Relaxed point defects in PZn2N3 (Cmc21)

Each is one defect in a periodic cell, named by the atoms that it adds and removes. Nearby atoms may have rearranged, and its site needn't be the most stable one. Unless it was free, the lattice is the bulk crystal's, which may come from another functional.

N in place of one Zn atom (N49P16Zn31, charge -1), loosely relaxed in r2SCAN:
96
Lattice="9.3288 -5.4476 0 -9.3288 -5.4476 0 0 -5.4476 -9.8628" pbc="T T T"
P -0.121 -14.438 -9.858
Zn -3.235 -9.019 -9.861
Zn -3.125 -14.489 -9.829
N 2.336 -14.546 -9.801
Zn 1.579 -11.846 -9.81
Zn -1.556 -11.714 -9.835
Zn -1.531 -6.344 -9.846
N -0.06 -14.247 -8.194
N -4.653 -11.539 -8.225
N 4.687 -11.516 -8.219
N 0.006 -8.812 -8.202
N -3.341 -9.229 -7.864
N 3.331 -9.226 -7.861
N 1.348 -6.508 -7.875
N 1.334 -11.954 -7.824
N -1.349 -11.942 -7.833
N 6.019 -9.232 -7.837
N -1.336 -6.519 -7.848
N -6.047 -9.277 -7.694
Zn 3.133 -12.8 -7.511
P -4.683 -10.03 -7.451
Zn -3.134 -12.737 -7.389
P -0.009 -12.728 -7.422
Zn -7.799 -10.03 -7.361
Zn -1.561 -10.002 -7.394
Zn 1.557 -10.02 -7.39
P 4.67 -10.022 -7.446
Zn -3.141 -7.301 -7.407
P 0.01 -7.303 -7.447
Zn 3.148 -7.283 -7.388
Zn 7.768 -10.047 -7.349
N 0.001 -12.978 -5.727
N -4.601 -10.27 -5.726
N 4.67 -10.251 -5.748
N 0.025 -7.524 -5.739
N -1.32 -9.825 -5.393
N 1.369 -9.824 -5.382
N -5.993 -7.107 -5.43
N -3.302 -7.097 -5.414
N 3.345 -7.099 -5.386
N 6.03 -7.117 -5.389
N -1.338 -4.386 -5.372
N 1.341 -4.39 -5.365
Zn -6.175 -9.049 -4.976
P 0.023 -9.045 -4.983
P -4.657 -6.326 -5.001
P 4.697 -6.317 -4.966
P 0.005 -3.601 -4.963
Zn -1.533 -11.763 -4.914
Zn 1.574 -11.775 -4.942
Zn -3.114 -9.035 -4.945
Zn 3.156 -9.035 -4.903
Zn 6.203 -9.046 -4.925
Zn -1.533 -6.324 -4.909
Zn 1.571 -6.321 -4.891
N 0.022 -8.835 -3.259
N -4.638 -6.108 -3.303
N 4.706 -6.087 -3.275
N 0.015 -3.372 -3.263
N -3.29 -9.22 -2.964
N -3.303 -3.783 -2.957
N 3.349 -9.272 -2.92
N -7.963 -6.527 -2.93
N -1.33 -6.519 -2.917
N 1.362 -6.545 -2.906
N 8.003 -6.518 -2.921
N 3.343 -3.803 -2.948
Zn 1.607 -10.061 -2.475
Zn -1.536 -10.031 -2.474
Zn -6.167 -7.319 -2.48
P 0.009 -7.31 -2.511
P -4.621 -4.602 -2.496
P 4.703 -4.564 -2.529
P 0.016 -1.859 -2.516
Zn 3.153 -7.377 -2.37
Zn -3.116 -7.302 -2.436
Zn 6.207 -7.308 -2.449
Zn -1.543 -4.573 -2.438
Zn 1.585 -4.613 -2.42
N -4.482 -4.891 -0.889
N -0.022 -7.534 -0.797
N 4.764 -4.72 -0.826
N 0.022 -2.074 -0.81
N -1.358 -9.858 -0.469
N -5.97 -7.105 -0.49
N 6.024 -7.075 -0.466
N 3.336 -6.882 -0.529
N 1.324 -9.816 -0.388
N -3.282 -7.146 -0.429
N 1.343 -4.389 -0.438
N -1.36 -4.346 -0.447
P -4.623 -6.305 -0.08
P 4.68 -6.258 -0.081
Zn -7.731 -6.381 -0.004
P 0.004 -3.597 -0.05
Zn 3.146 -3.608 -0.005

N in place of one Zn atom (N49P16Zn31, charge -3), loosely relaxed in r2SCAN:
96
Lattice="9.3288 -5.4476 0 -9.3288 -5.4476 0 0 -5.4476 -9.8628" pbc="T T T"
Zn -1.587 -11.686 -9.825
Zn 3.193 -9.015 -9.844
N -0.114 -14.196 -8.284
N -4.581 -11.567 -8.234
N 4.63 -11.491 -8.246
N 0.078 -8.789 -8.249
N -6.497 -8.92 -8.023
N 1.216 -11.827 -7.925
N -3.223 -9.264 -7.899
N 6.028 -9.256 -7.919
N -1.311 -6.516 -7.866
N 1.379 -6.492 -7.879
N -1.422 -11.945 -7.832
N 3.352 -9.179 -7.84
Zn -3.152 -7.37 -7.562
P -0.053 -12.705 -7.494
Zn 3.026 -12.55 -7.458
Zn -1.476 -9.973 -7.491
P 4.682 -10.008 -7.477
P 0.042 -7.292 -7.484
Zn -7.972 -10.005 -7.432
Zn 1.566 -9.953 -7.402
Zn 7.785 -10.03 -7.425
Zn 3.195 -7.193 -7.387
Zn -3.115 -12.823 -7.342
P -4.352 -10.142 -7.271
N -5.756 -9.53 -6.937
N 0.012 -12.983 -5.786
N 4.706 -10.248 -5.779
N 0.061 -7.523 -5.774
N -4.069 -10.505 -5.674
N -3.32 -7.105 -5.469
N -1.241 -9.843 -5.428
N 1.428 -9.798 -5.401
N 3.431 -7.068 -5.384
N -6.034 -7.019 -5.446
N -1.334 -4.409 -5.431
N 1.302 -4.401 -5.403
N 6.105 -7.361 -5.312
Zn -6.188 -9.022 -5.094
P 0.071 -9.036 -5.011
P -4.661 -6.32 -5.035
Zn -1.518 -6.346 -4.987
P -0.009 -3.606 -5.005
Zn -1.535 -11.783 -4.95
Zn 1.529 -11.75 -4.943
Zn 6.237 -9.21 -4.853
Zn -3.007 -9.003 -4.935
Zn 3.205 -9.017 -4.948
P 4.854 -6.425 -4.93
Zn 1.633 -6.293 -4.949
N 0.043 -8.807 -3.31
N -4.647 -6.115 -3.319
N 0.01 -3.365 -3.304
N 4.769 -6.14 -3.248
N 3.382 -3.813 -3.082
N 3.36 -9.243 -2.969
N -7.951 -6.524 -2.955
N -1.313 -6.517 -2.995
N 1.382 -6.513 -2.957
N -3.266 -9.233 -2.95
N 8.007 -6.531 -2.941
N -3.29 -3.859 -2.892
P 0.028 -7.29 -2.555
P 4.714 -4.585 -2.575
Zn -1.506 -10.049 -2.483
Zn 1.584 -10.021 -2.479
Zn -6.161 -7.336 -2.476
Zn -3.098 -7.289 -2.495
Zn 3.179 -7.308 -2.48
P -4.653 -4.611 -2.492
Zn 1.596 -4.561 -2.507
P 0.027 -1.856 -2.536
Zn -1.531 -4.602 -2.379
Zn 6.273 -7.425 -2.307
N 0.003 -7.507 -0.864
N -4.757 -4.86 -0.869
N 4.65 -4.741 -0.87
N 0.053 -2.072 -0.842
N -1.338 -9.827 -0.506
N 1.336 -9.8 -0.519
N -5.974 -7.12 -0.462
N -3.291 -7.088 -0.522
N 3.341 -7.049 -0.523
N -1.203 -4.423 -0.482
N 1.464 -4.329 -0.509
N 6.043 -6.999 -0.43
Zn -3.11 -9.027 -0.052
P -0.004 -9.018 -0.108
P -4.627 -6.292 -0.073
Zn 1.555 -6.288 -0.05
P 4.696 -6.282 -0.101
P 0.07 -3.609 -0.104
Zn -7.736 -6.27 -0.018
Zn -6.069 -3.58 -0.017
Zn -1.515 -0.897 -0.004

N in place of one Zn atom (N49P16Zn31, charge +2, atomic moments summing to 0.8 μB), loosely relaxed in r2SCAN:
96
Lattice="9.3288 -5.4476 0 -9.3288 -5.4476 0 0 -5.4476 -9.8628" pbc="T T T"
Zn -2.952 -14.538 -9.857
Zn -7.698 -11.778 -9.858
P 0.113 -14.355 -9.819
P 4.658 -11.91 -9.841
Zn -1.557 -11.734 -9.837
Zn 1.471 -11.706 -9.813
Zn -1.512 -6.364 -9.847
N 2.905 -14.267 -9.569
N -4.7 -11.526 -8.289
N 0.001 -14.199 -8.158
N 4.624 -11.594 -8.193
N 0 -8.805 -8.202
N -6.138 -9.106 -8.14
N 6.028 -9.295 -7.915
N -3.352 -9.212 -7.924
N 3.333 -9.246 -7.874
N -1.357 -6.514 -7.856
N 1.332 -6.481 -7.891
N -1.37 -11.93 -7.835
N 1.319 -11.906 -7.835
P -4.656 -10.036 -7.576
P 4.665 -10.041 -7.469
P -0.004 -7.29 -7.451
Zn -3.134 -12.779 -7.419
P -0.02 -12.682 -7.395
Zn -7.849 -10.024 -7.358
Zn -1.554 -9.993 -7.363
Zn 1.537 -9.976 -7.362
Zn 7.799 -10.041 -7.355
Zn -3.111 -7.318 -7.362
Zn 3.106 -7.311 -7.424
Zn 3.06 -12.666 -7.306
N -4.778 -10.216 -5.876
N 4.682 -10.265 -5.771
N -0.004 -12.932 -5.71
N 0.01 -7.509 -5.743
N -1.361 -9.794 -5.363
N 1.343 -9.815 -5.378
N -6.02 -7.096 -5.371
N -3.315 -7.131 -5.39
N 3.275 -7.119 -5.442
N 5.981 -7.06 -5.449
N -1.341 -4.355 -5.383
N 1.347 -4.356 -5.398
P 4.608 -6.324 -5.058
P 0.006 -9.026 -4.969
P -4.649 -6.325 -4.987
P 0.001 -3.564 -4.974
Zn -1.569 -11.739 -4.901
Zn 1.531 -11.726 -4.862
Zn 3.14 -9.052 -4.929
Zn -6.216 -9.024 -4.905
Zn -3.151 -9.048 -4.867
Zn 6.197 -9.01 -4.944
Zn -1.539 -6.304 -4.915
Zn 1.53 -6.302 -4.905
N -4.634 -6.113 -3.303
N 4.615 -6.134 -3.334
N 0.032 -3.342 -3.275
N 0.037 -8.813 -3.243
N -3.287 -3.796 -2.971
N 3.375 -9.268 -2.937
N -7.978 -6.46 -2.854
N -1.334 -6.524 -2.92
N 1.373 -6.512 -2.893
N 7.977 -6.522 -2.907
N 3.319 -3.812 -2.934
N -3.333 -9.331 -2.822
Zn -1.484 -10.037 -2.453
Zn 3.101 -7.389 -2.466
Zn -6.185 -7.318 -2.492
Zn -3.115 -7.344 -2.464
P 0.014 -7.29 -2.509
Zn 6.191 -7.319 -2.497
P 4.61 -4.668 -2.513
P -4.605 -4.609 -2.525
Zn -1.522 -4.576 -2.468
Zn 1.534 -4.564 -2.452
P 0.005 -1.837 -2.496
Zn 1.639 -9.99 -2.401
N -4.5 -4.906 -0.894
N 0.017 -7.474 -0.784
N 4.431 -5.055 -0.831
N 0.026 -2.071 -0.794
N -1.037 -9.897 -0.465
N 5.989 -7.17 -0.471
N -5.975 -7.135 -0.51
N -1.321 -4.377 -0.47
N 1.36 -4.369 -0.456
N -3.278 -7.203 -0.444
N 3.187 -7.485 -0.271
N 1.735 -9.506 -0.248
P -4.622 -6.355 -0.125
Zn -3.127 -3.658 -0.059
P 0.012 -3.59 -0.044
Zn 3.148 -3.613 0.001

N in place of one Zn atom (N49P16Zn31, charge -2, atomic moments summing to 0.7 μB), loosely relaxed in r2SCAN:
96
Lattice="9.3288 -5.4476 0 -9.3288 -5.4476 0 0 -5.4476 -9.8628" pbc="T T T"
Zn -1.575 -11.694 -9.839
Zn 3.192 -9.025 -9.847
N -0.083 -14.207 -8.269
N -4.6 -11.561 -8.225
N 4.628 -11.505 -8.237
N 0.081 -8.785 -8.244
N -6.468 -8.916 -8.07
N 1.228 -11.84 -7.926
N 6.027 -9.262 -7.919
N -3.227 -9.245 -7.893
N -1.302 -6.508 -7.868
N 1.385 -6.48 -7.875
N -1.412 -11.949 -7.841
N 3.35 -9.195 -7.841
Zn -3.131 -7.343 -7.554
P -0.049 -12.706 -7.486
Zn -1.467 -9.972 -7.492
P 4.683 -10.013 -7.47
P 0.045 -7.289 -7.481
Zn 3.015 -12.496 -7.431
Zn -8.017 -10.001 -7.414
Zn 1.556 -9.952 -7.401
Zn 7.778 -10.032 -7.418
Zn 3.18 -7.236 -7.386
Zn -3.101 -12.834 -7.344
P -4.321 -10.169 -7.306
N -5.766 -9.453 -7.036
N 0.019 -12.98 -5.783
N 4.705 -10.25 -5.773
N 0.062 -7.525 -5.772
N -4.16 -10.471 -5.685
N -3.312 -7.108 -5.468
N -1.252 -9.843 -5.433
N 1.421 -9.806 -5.401
N 3.416 -7.069 -5.39
N -6.023 -7.038 -5.444
N -1.325 -4.404 -5.428
N 1.321 -4.393 -5.413
N 6.098 -7.325 -5.328
Zn -6.185 -9.024 -5.077
P 0.065 -9.04 -5.009
P -4.649 -6.323 -5.029
Zn -1.515 -6.342 -4.976
P -0.001 -3.601 -4.999
Zn -1.527 -11.779 -4.938
Zn 1.536 -11.749 -4.928
Zn 6.242 -9.185 -4.857
Zn -3.008 -9.007 -4.928
Zn 3.197 -9.021 -4.942
P 4.832 -6.42 -4.931
Zn 1.617 -6.3 -4.94
N 0.04 -8.813 -3.307
N -4.646 -6.117 -3.32
N 4.762 -6.137 -3.254
N 0.02 -3.368 -3.304
N 3.38 -3.815 -3.07
N 3.36 -9.242 -2.964
N -1.315 -6.519 -2.986
N 1.38 -6.514 -2.954
N -3.267 -9.237 -2.947
N -7.946 -6.524 -2.947
N 8.009 -6.535 -2.938
N -3.288 -3.857 -2.9
P 0.027 -7.294 -2.554
P 4.713 -4.587 -2.569
Zn -1.506 -10.053 -2.477
Zn 1.581 -10.023 -2.477
Zn -6.161 -7.339 -2.471
Zn -3.096 -7.294 -2.488
Zn 3.178 -7.303 -2.486
P -4.648 -4.611 -2.499
Zn 1.594 -4.564 -2.498
P 0.031 -1.858 -2.535
Zn -1.531 -4.601 -2.374
Zn 6.275 -7.427 -2.304
N 0.01 -7.514 -0.86
N -4.752 -4.863 -0.872
N 4.652 -4.747 -0.864
N 0.054 -2.073 -0.841
N -1.33 -9.83 -0.498
N 1.35 -9.805 -0.502
N -5.975 -7.126 -0.454
N -3.291 -7.093 -0.508
N 3.338 -7.051 -0.516
N -1.211 -4.42 -0.472
N 1.46 -4.332 -0.504
N 6.042 -7.01 -0.424
Zn -3.107 -9.035 -0.053
P 0.004 -9.023 -0.107
Zn 3.255 -9.017 -0.097
P -4.63 -6.298 -0.086
Zn 1.547 -6.285 -0.06
P 4.699 -6.286 -0.101
P 0.067 -3.608 -0.101
Zn -7.741 -6.287 -0.023
Zn -1.514 -0.903 -0.008

Zn in place of one N atom (N47P16Zn33, charge +1), loosely relaxed in r2SCAN:
96
Lattice="9.3288 -5.4476 0 -9.3288 -5.4476 0 0 -5.4476 -9.8628" pbc="T T T"
Zn -3.132 -14.506 -9.858
Zn 7.789 -11.784 -9.853
Zn -7.783 -11.783 -9.847
Zn -1.55 -11.774 -9.84
Zn -3.092 -9.069 -9.838
Zn 3.133 -9.055 -9.841
N -0.117 -14.235 -8.238
N -4.563 -11.669 -8.205
N 4.629 -11.551 -8.203
N 0.025 -8.813 -8.221
Zn -6.232 -9.078 -7.953
N 1.187 -11.829 -7.891
N 6.002 -9.285 -7.867
N -1.345 -6.533 -7.854
N -1.42 -11.984 -7.841
N -3.127 -9.305 -7.841
N 3.319 -9.238 -7.839
N 1.345 -6.523 -7.846
P -0.064 -12.733 -7.454
P -4.423 -10.161 -7.43
Zn -1.399 -10.071 -7.355
Zn 7.73 -10.063 -7.373
P 4.658 -10.033 -7.441
Zn 1.52 -9.94 -7.356
Zn -3.133 -7.344 -7.393
P -0.005 -7.323 -7.449
Zn 3.143 -7.291 -7.358
Zn -3.11 -12.842 -7.344
Zn 2.947 -12.36 -7.316
Zn -8.19 -10.086 -7.324
N 0.006 -12.994 -5.753
N -4.56 -10.316 -5.71
N 4.663 -10.267 -5.732
N 0.01 -7.551 -5.746
N -1.308 -9.859 -5.366
N 1.376 -9.835 -5.354
N 6.036 -7.173 -5.353
N -6.012 -7.115 -5.387
N -3.318 -7.126 -5.4
N 3.342 -7.121 -5.36
N -1.341 -4.4 -5.392
N 1.334 -4.41 -5.364
Zn -6.175 -9.08 -4.972
P 0.019 -9.056 -4.964
P 4.709 -6.368 -4.951
P -4.651 -6.337 -4.979
P -0.008 -3.604 -4.965
Zn -1.534 -11.788 -4.903
Zn 1.517 -11.787 -4.898
Zn -3.084 -9.059 -4.911
Zn 3.146 -9.052 -4.877
Zn 6.213 -9.09 -4.891
Zn -1.531 -6.341 -4.926
Zn 1.548 -6.345 -4.913
N 0.004 -8.825 -3.27
N -4.661 -6.116 -3.279
N 4.694 -6.123 -3.255
N -0.005 -3.384 -3.272
N 3.336 -3.821 -2.961
N -3.308 -9.265 -2.928
N -7.975 -6.557 -2.921
N -1.343 -6.535 -2.941
N 1.342 -6.524 -2.925
N 7.988 -6.538 -2.913
N -3.306 -3.824 -2.905
N 3.324 -9.262 -2.839
Zn -1.541 -10.052 -2.459
Zn 1.48 -10.077 -2.505
Zn -3.11 -7.335 -2.472
P -0.002 -7.31 -2.52
Zn 3.137 -7.25 -2.519
P -4.635 -4.62 -2.503
Zn 1.552 -4.582 -2.464
P 4.677 -4.595 -2.519
P -0.001 -1.875 -2.507
Zn -6.194 -7.345 -2.448
Zn 6.219 -7.333 -2.426
Zn -1.519 -4.611 -2.449
N -0.01 -7.541 -0.821
N -4.64 -4.835 -0.783
N 4.664 -4.815 -0.812
N 0.002 -2.091 -0.808
N -1.369 -9.853 -0.473
N 1.287 -9.865 -0.488
Zn 3.053 -9.028 -0.483
N -3.299 -7.137 -0.5
N 3.3 -7.082 -0.49
N -1.319 -4.401 -0.465
N 1.365 -4.376 -0.476
N -6.001 -7.121 -0.449
N 5.997 -7.131 -0.43
P -0.045 -9.047 -0.066
P 4.657 -6.329 -0.056
P 0.018 -3.606 -0.062
P -4.633 -6.376 -0.047
Zn 1.511 -6.315 -0.004

Zn in place of one N atom (N47P16Zn33, charge +3), loosely relaxed in r2SCAN:
96
Lattice="9.3288 -5.4476 0 -9.3288 -5.4476 0 0 -5.4476 -9.8628" pbc="T T T"
Zn 1.553 -6.39 -9.858
Zn -1.527 -11.774 -9.84
Zn 3.143 -9.054 -9.846
Zn -1.523 -6.354 -9.845
Zn -6.659 -9.24 -8.409
N -0.016 -14.274 -8.156
N -4.68 -11.56 -8.219
N 4.679 -11.53 -8.209
N -0.02 -8.87 -8.193
N 1.333 -11.996 -7.874
N -3.359 -9.229 -7.877
N 6.007 -9.235 -7.866
N 1.332 -6.598 -7.86
N -1.341 -11.969 -7.842
N 3.313 -9.252 -7.845
N -1.342 -6.549 -7.843
Zn -3.107 -12.77 -7.378
P -0.018 -12.757 -7.4
P -4.619 -10.09 -7.434
Zn -1.546 -10.044 -7.362
Zn 1.526 -10.018 -7.371
P 4.668 -10.011 -7.44
P -0.026 -7.381 -7.431
Zn -3.132 -7.307 -7.384
Zn 3.121 -7.331 -7.352
Zn 3.118 -12.423 -7.307
Zn 7.68 -10.083 -7.349
Zn 0.939 -4.861 -7.148
N -4.682 -10.259 -5.76
N 0.012 -12.979 -5.713
N 4.67 -10.259 -5.737
N 0.007 -7.56 -5.727
N 1.355 -9.861 -5.365
N -1.345 -9.84 -5.379
N -5.992 -7.125 -5.391
N -3.297 -7.116 -5.404
N 3.318 -7.119 -5.363
N 6.017 -7.104 -5.401
N -1.327 -4.396 -5.379
N 1.347 -4.39 -5.336
P 0.006 -9.071 -4.965
P -4.63 -6.334 -4.988
P 4.673 -6.339 -4.983
Zn -1.544 -11.763 -4.887
Zn 1.539 -11.79 -4.875
Zn -6.193 -9.053 -4.913
Zn 3.128 -9.057 -4.911
Zn -3.108 -9.036 -4.902
Zn 6.218 -9.038 -4.931
Zn 1.536 -6.359 -4.873
Zn -1.528 -6.339 -4.886
P -0.009 -3.585 -4.931
N -4.644 -6.122 -3.298
N 4.697 -6.093 -3.285
N 0.007 -3.374 -3.252
N 0.026 -8.845 -3.249
N -3.28 -3.81 -2.952
N -3.296 -9.251 -2.92
N 3.354 -9.253 -2.864
N -7.967 -6.54 -2.883
N -1.334 -6.548 -2.902
N 1.338 -6.518 -2.898
N 7.996 -6.527 -2.905
N 3.334 -3.812 -2.932
Zn 3.148 -7.176 -2.567
P -4.585 -4.632 -2.557
Zn 1.508 -10.073 -2.521
P 0.007 -7.326 -2.493
Zn 6.226 -7.321 -2.453
P 4.686 -4.578 -2.515
P 0 -1.867 -2.487
Zn -1.532 -10.047 -2.439
Zn -6.183 -7.338 -2.449
Zn -3.1 -7.335 -2.436
Zn -1.511 -4.61 -2.447
Zn 1.549 -4.573 -2.437
Zn 3.215 -8.969 -0.797
N 0.033 -7.558 -0.786
N -4.588 -4.847 -0.844
N 4.687 -4.808 -0.81
N 0.005 -2.098 -0.788
N -5.991 -7.119 -0.465
N 3.316 -7.074 -0.45
N 6.016 -7.122 -0.457
N -1.337 -4.404 -0.458
N -1.266 -9.871 -0.444
N -3.291 -7.137 -0.44
N 1.36 -4.382 -0.445
N 1.465 -9.808 -0.264
P -4.639 -6.358 -0.069
P 4.691 -6.315 -0.058
Zn -3.086 -9.072 -0.002
P 0.024 -9.04 -0.006
Zn 1.522 -6.302 -0.008
Zn -3.097 -3.606 -0.006
P 0.004 -3.622 -0.046

Zn in place of one N atom (N47P16Zn33, charge -1), loosely relaxed in r2SCAN:
96
Lattice="9.3288 -5.4476 0 -9.3288 -5.4476 0 0 -5.4476 -9.8628" pbc="T T T"
Zn -3.06 -14.517 -9.851
Zn 3.058 -14.516 -9.851
Zn -1.482 -11.8 -9.795
Zn 1.481 -11.799 -9.794
N -4.654 -11.549 -8.204
N 4.651 -11.549 -8.204
N -0.002 -8.876 -8.214
Zn 0.001 -14.519 -8.074
N -3.379 -9.232 -7.877
N 3.381 -9.225 -7.876
N -1.388 -6.678 -7.897
N 1.384 -6.676 -7.898
N -1.366 -11.842 -7.766
N 1.371 -11.828 -7.764
N -6.075 -9.289 -7.841
N 6.075 -9.291 -7.843
P -4.696 -10.036 -7.453
P 4.695 -10.035 -7.453
P -0.003 -7.372 -7.483
Zn -3.075 -12.776 -7.37
Zn 3.074 -12.774 -7.37
Zn -1.584 -9.945 -7.381
Zn 1.587 -9.935 -7.38
Zn -3.192 -7.33 -7.401
Zn 3.188 -7.327 -7.4
P 0.007 -12.588 -7.266
Zn -7.717 -10.301 -7.178
Zn 7.719 -10.299 -7.183
N -0.001 -7.509 -5.772
N -4.675 -10.234 -5.743
N 4.676 -10.234 -5.743
N 0.001 -12.824 -5.533
N -1.358 -9.786 -5.389
N 1.358 -9.784 -5.386
N -5.993 -7.083 -5.379
N -3.312 -7.074 -5.409
N 3.311 -7.072 -5.409
N 5.992 -7.084 -5.378
N -1.359 -4.329 -5.256
N 1.359 -4.329 -5.256
P 0 -9.011 -5.005
P -4.653 -6.297 -4.978
P 4.653 -6.297 -4.977
Zn -1.573 -11.721 -4.878
Zn 1.573 -11.72 -4.877
Zn -6.192 -8.997 -4.874
Zn -3.149 -9.009 -4.941
Zn 3.149 -9.007 -4.94
Zn 6.192 -8.998 -4.874
Zn -1.529 -6.31 -4.927
Zn 1.526 -6.311 -4.925
P 0 -3.527 -4.907
N -0.002 -8.773 -3.338
N -4.654 -6.077 -3.276
N 4.651 -6.077 -3.276
N -0.001 -3.355 -3.205
N -3.358 -9.211 -2.962
N 3.356 -9.21 -2.961
N -1.36 -6.493 -2.977
N 1.357 -6.494 -2.977
N -7.977 -6.525 -2.901
N 7.975 -6.525 -2.901
N -3.313 -3.778 -2.891
N 3.311 -3.778 -2.891
Zn -1.569 -10.017 -2.611
Zn 1.566 -10.017 -2.61
P -0.002 -7.26 -2.589
P -4.657 -4.565 -2.51
Zn -1.532 -4.573 -2.455
Zn 1.53 -4.573 -2.454
P 4.654 -4.565 -2.51
P -0.002 -1.842 -2.484
Zn -6.2 -7.288 -2.433
Zn -3.109 -7.297 -2.434
Zn 3.107 -7.297 -2.433
Zn 6.198 -7.289 -2.432
N 0 -7.499 -0.949
N -4.667 -4.811 -0.811
N 4.666 -4.811 -0.811
N -0.001 -2.091 -0.791
N -1.382 -9.86 -0.692
N 1.379 -9.861 -0.69
N -1.346 -4.403 -0.458
N 1.346 -4.402 -0.458
N -5.994 -7.106 -0.45
N -3.293 -7.109 -0.437
N 3.292 -7.109 -0.437
N 5.993 -7.107 -0.449
P -0.002 -9.075 -0.287
P 0 -3.617 -0.055
Zn -7.796 -6.272 -0.004
P -4.649 -6.328 -0.049
P 4.648 -6.328 -0.049
Zn 7.795 -6.271 -0.003
Zn -3.123 -3.6 -0.004
Zn 3.122 -3.599 -0.003

Zn in place of one N atom (N47P16Zn33, charge -3), loosely relaxed in r2SCAN:
96
Lattice="9.3288 -5.4476 0 -9.3288 -5.4476 0 0 -5.4476 -9.8628" pbc="T T T"
Zn 7.776 -11.677 -9.852
Zn 3.07 -14.53 -9.832
Zn 1.483 -11.808 -9.79
Zn -1.435 -11.804 -9.733
Zn -2.461 -14.325 -9.447
Zn -0.249 -14.452 -8.165
N -4.652 -11.545 -8.2
N 4.579 -11.538 -8.211
N -0.018 -8.822 -8.237
N -3.38 -9.207 -7.875
N 3.239 -9.225 -7.861
N -1.435 -6.657 -7.881
N 1.347 -6.596 -7.891
N 1.356 -11.808 -7.767
N -6.039 -9.276 -7.841
N -1.356 -11.692 -7.693
N 5.878 -9.244 -7.726
P -4.687 -10.032 -7.457
P -0.028 -7.316 -7.497
Zn -3.015 -12.758 -7.353
Zn 3.019 -12.793 -7.385
P 4.548 -10.031 -7.434
Zn 1.48 -9.929 -7.386
Zn -1.586 -9.837 -7.354
Zn -3.245 -7.291 -7.406
Zn 3.142 -7.295 -7.421
P -0.023 -12.599 -7.315
Zn -7.851 -10.083 -7.319
Zn 7.601 -10.219 -7.189
N -0.015 -7.497 -5.783
N 4.566 -10.26 -5.716
N -4.676 -10.24 -5.745
N -0.021 -12.863 -5.56
N 1.321 -9.791 -5.389
N -1.39 -9.749 -5.352
N -6.032 -7.118 -5.373
N -3.356 -7.066 -5.409
N 3.305 -7.074 -5.425
N 5.983 -7.089 -5.363
N 1.331 -4.345 -5.283
N -1.393 -4.359 -5.213
P -0.017 -8.99 -5.002
P -4.708 -6.313 -4.964
Zn 1.519 -6.289 -4.986
P 4.644 -6.302 -4.981
Zn -1.57 -11.723 -4.93
Zn 1.531 -11.744 -4.914
Zn -6.228 -9.031 -4.891
Zn -3.196 -8.994 -4.929
Zn 3.107 -8.997 -4.944
Zn 6.149 -9.018 -4.901
Zn -1.558 -6.323 -4.929
P -0.023 -3.552 -4.924
N 0.022 -8.761 -3.352
N -4.673 -6.096 -3.263
N 4.63 -6.085 -3.282
N -0.004 -3.375 -3.208
N -3.385 -9.229 -2.961
N 3.36 -9.215 -2.976
N 7.956 -6.567 -2.953
N -1.364 -6.52 -2.971
N 1.361 -6.48 -3.023
N -7.993 -6.544 -2.932
N -3.321 -3.79 -2.898
N 3.296 -3.777 -2.909
Zn -1.595 -10.045 -2.684
Zn 1.565 -10.037 -2.66
P 0.018 -7.259 -2.599
P -4.663 -4.578 -2.511
Zn -1.539 -4.592 -2.469
Zn 1.524 -4.576 -2.461
P 4.626 -4.578 -2.487
P -0.018 -1.857 -2.506
Zn -3.095 -7.353 -2.372
Zn -6.219 -7.3 -2.422
Zn 3.089 -7.304 -2.435
Zn 6.186 -7.294 -2.433
N 0.068 -7.511 -0.976
N -1.256 -9.933 -0.836
N 1.468 -9.886 -0.757
N -4.654 -4.823 -0.816
N 4.572 -4.847 -0.839
N -0.004 -2.088 -0.811
N -1.349 -4.401 -0.467
N 1.337 -4.398 -0.464
N -5.975 -7.118 -0.443
N -3.258 -7.104 -0.409
N 3.281 -7.144 -0.444
N 5.977 -7.092 -0.445
P 0.087 -9.12 -0.314
P 4.615 -6.314 -0.065
P -0.006 -3.604 -0.071
Zn -7.785 -6.261 -0.002
P -4.622 -6.342 -0.04
Zn -3.124 -3.593 -0.005
Zn 3.145 -3.613 -0.001
